Relaxed surfaces of V2SiC (P63/mmc)

Miller indices refer to the conventional cell with roughly a = 3.0 Å, c = 12.0 Å. A slab's termination, or an adsorbate's site, needn't be the most stable one. Unless it was free, the lattice is the bulk crystal's, which may come from another functional.

A (10-10) slab (10 C, 10 Si and 20 V atoms), relaxed in r2SCAN:
40
Lattice="2.9473 0 0 0 11.8837 0 0 0 28.173" pbc="T T F"
Si 1.474 2.971 7.445
V 0 1.14 8.33
V 0 4.801 8.33
C 1.474 6.004 8.91
C 1.474 11.822 8.91
V 0 7.004 9.845
V 0 10.822 9.845
Si 0 2.971 9.906
Si 1.474 8.913 10.564
V 1.474 1.077 10.725
V 1.474 4.865 10.725
C 0 5.996 11.545
C 0 11.829 11.545
Si 1.474 2.971 12.371
V 1.474 7.095 12.425
V 1.474 10.73 12.425
V 0 1.079 13.215
V 0 4.863 13.215
Si 0 8.913 13.287
C 1.474 0 14.086
C 1.474 5.942 14.086
Si 0 2.971 14.886
V 0 7.021 14.958
V 0 10.805 14.958
V 1.474 1.153 15.748
V 1.474 4.788 15.748
Si 1.474 8.913 15.802
C 0 0.054 16.628
C 0 5.887 16.628
V 1.474 7.018 17.448
V 1.474 10.807 17.448
Si 1.474 2.971 17.609
V 0 1.062 18.328
V 0 4.88 18.328
Si 0 8.913 18.267
C 1.474 0.062 19.263
C 1.474 5.88 19.263
V 0 7.082 19.843
V 0 10.743 19.843
Si 1.474 8.913 20.728

A (20-21) slab (18 C, 18 Si and 36 V atoms), relaxed in r2SCAN with the first 30 atoms held:
72
Lattice="2.9473 0 0 1.4736 23.9042 0 0 0 27.685" pbc="T T F"
Si 1.474 20.223 11.523
V 1.474 6.376 11.747
V 2.947 0.378 11.958
V 1.474 10.075 12.144
C 2.947 17.179 12.051
V 2.947 4.077 12.356
Si 1.474 14.134 12.58
C 2.947 23.087 12.686
Si 2.947 8.135 12.792
V 1.474 18.192 13.016
V 2.947 12.193 13.227
C 1.474 5.09 13.32
V 1.474 21.891 13.413
V 2.947 15.892 13.625
Si 2.947 2.045 13.849
C 1.474 10.998 13.955
Si 2.947 19.951 14.06
V 2.947 6.104 14.285
V 1.474 0.105 14.496
C 1.474 16.906 14.589
V 2.947 9.803 14.682
V 1.474 3.804 14.894
Si 2.947 13.861 15.118
C 1.474 22.814 15.224
Si 1.474 7.863 15.329
V 2.947 17.92 15.554
V 1.474 11.921 15.765
C 2.947 4.818 15.858
V 2.947 21.619 15.951
V 1.474 15.62 16.162
V 2.947 4.577 7.481
Si 1.474 14.683 7.652
C 1.474 5.655 8.164
V 2.947 12.753 8.329
Si 2.947 2.43 8.485
V 2.947 16.415 8.728
C 1.474 11.501 8.79
V 2.947 6.558 9.219
C 1.474 17.539 9.463
V 1.474 0.648 9.586
V 2.947 10.414 9.62
V 1.474 4.32 9.828
Si 1.474 8.42 10.131
Si 2.947 14.412 10.074
C 1.474 23.3 10.056
V 2.947 18.426 10.51
V 1.474 12.458 10.717
C 2.947 5.342 10.783
V 2.947 22.218 10.906
V 1.474 16.166 11.113
Si 1.474 2.34 11.279
C 2.947 11.259 11.421
Si 1.474 1.768 16.51
C 2.947 10.744 16.476
Si 1.474 19.673 16.587
V 1.474 5.834 16.798
V 1.474 23.674 17.011
V 1.474 9.554 17.185
C 2.947 16.57 17.181
V 2.947 3.603 17.434
Si 1.474 13.634 17.738
Si 2.947 7.613 17.835
V 1.474 17.668 17.928
C 2.947 22.595 17.858
V 2.947 11.642 18.258
V 1.474 21.344 18.329
C 1.474 4.49 18.474
Si 2.947 19.412 19
C 1.474 10.547 19.084
V 2.947 5.617 19.186
V 2.947 9.291 19.562
Si 1.474 7.366 20.247

A (10-11) slab (10 C, 10 Si and 20 V atoms), relaxed in r2SCAN with the first 15 atoms held:
40
Lattice="2.9473 0 0 1.4736 12.1548 0 0 0 27.8947" pbc="T T F"
Si 1.474 7.821 11.855
C 2.947 4.737 12.063
Si 1.474 1.654 12.271
V 1.474 11.811 12.712
V 1.474 5.645 13.128
C 2.947 10.547 13.311
V 2.947 3.294 13.493
V 1.474 9.282 13.909
Si 2.947 7.285 14.351
C 1.474 4.201 14.559
Si 2.947 1.118 14.767
V 2.947 11.275 15.208
V 2.947 5.109 15.624
C 1.474 10.011 15.806
V 1.474 2.758 15.989
Si 1.474 2.65 7.453
V 2.947 0.671 7.942
C 2.947 11.526 8.277
V 2.947 4.278 8.682
V 1.474 10.353 8.984
Si 2.947 8.326 9.285
C 1.474 5.317 9.507
Si 2.947 2.165 9.835
V 1.474 0.152 10.265
V 2.947 6.176 10.584
C 1.474 11.047 10.849
V 1.474 3.84 11.04
V 2.947 9.801 11.46
V 2.947 8.747 16.365
Si 1.474 6.717 16.858
C 2.947 3.687 17.054
Si 1.474 0.544 17.392
V 1.474 10.649 17.69
V 1.474 4.604 18.112
C 2.947 9.474 18.395
V 2.947 2.309 18.48
V 1.474 8.186 18.724
C 1.474 3.097 19.624
Si 2.947 6.315 19.651
V 2.947 4.081 20.432

A (10-12) slab (10 C, 10 Si and 20 V atoms), relaxed in r2SCAN:
40
Lattice="2.9473 0 0 0 12.9338 0 0 0 26.3811" pbc="T T F"
V 0 3.595 7.415
Si 0 1.261 7.798
C 1.474 4.41 8.374
V 1.474 12.19 8.382
C 0 10.85 8.476
Si 0 7.476 8.83
V 1.474 9.555 8.944
V 1.474 2.686 9.624
V 0 5.055 9.608
Si 1.474 0.382 10.48
V 0 11.245 10.588
C 0 3.39 10.814
C 1.474 9.898 10.901
Si 1.474 6.516 11.109
V 0 8.551 11.237
V 0 1.738 11.991
V 1.474 4.101 12.019
V 1.474 10.273 12.872
Si 0 12.313 12.854
C 1.474 2.437 13.191
C 0 8.904 13.191
Si 0 5.495 13.527
V 1.474 7.535 13.509
V 1.474 0.774 14.362
V 0 3.136 14.39
V 0 9.258 15.144
Si 1.474 11.292 15.272
C 1.474 7.91 15.48
C 0 1.484 15.567
V 0 6.564 15.793
Si 1.474 4.492 15.901
V 1.474 2.189 16.757
V 0 12.754 16.774
V 1.474 8.253 17.437
Si 0 10.332 17.551
C 0 6.958 17.905
C 1.474 0.465 18.007
V 1.474 5.618 17.999
Si 0 3.613 18.583
V 0 1.279 18.966
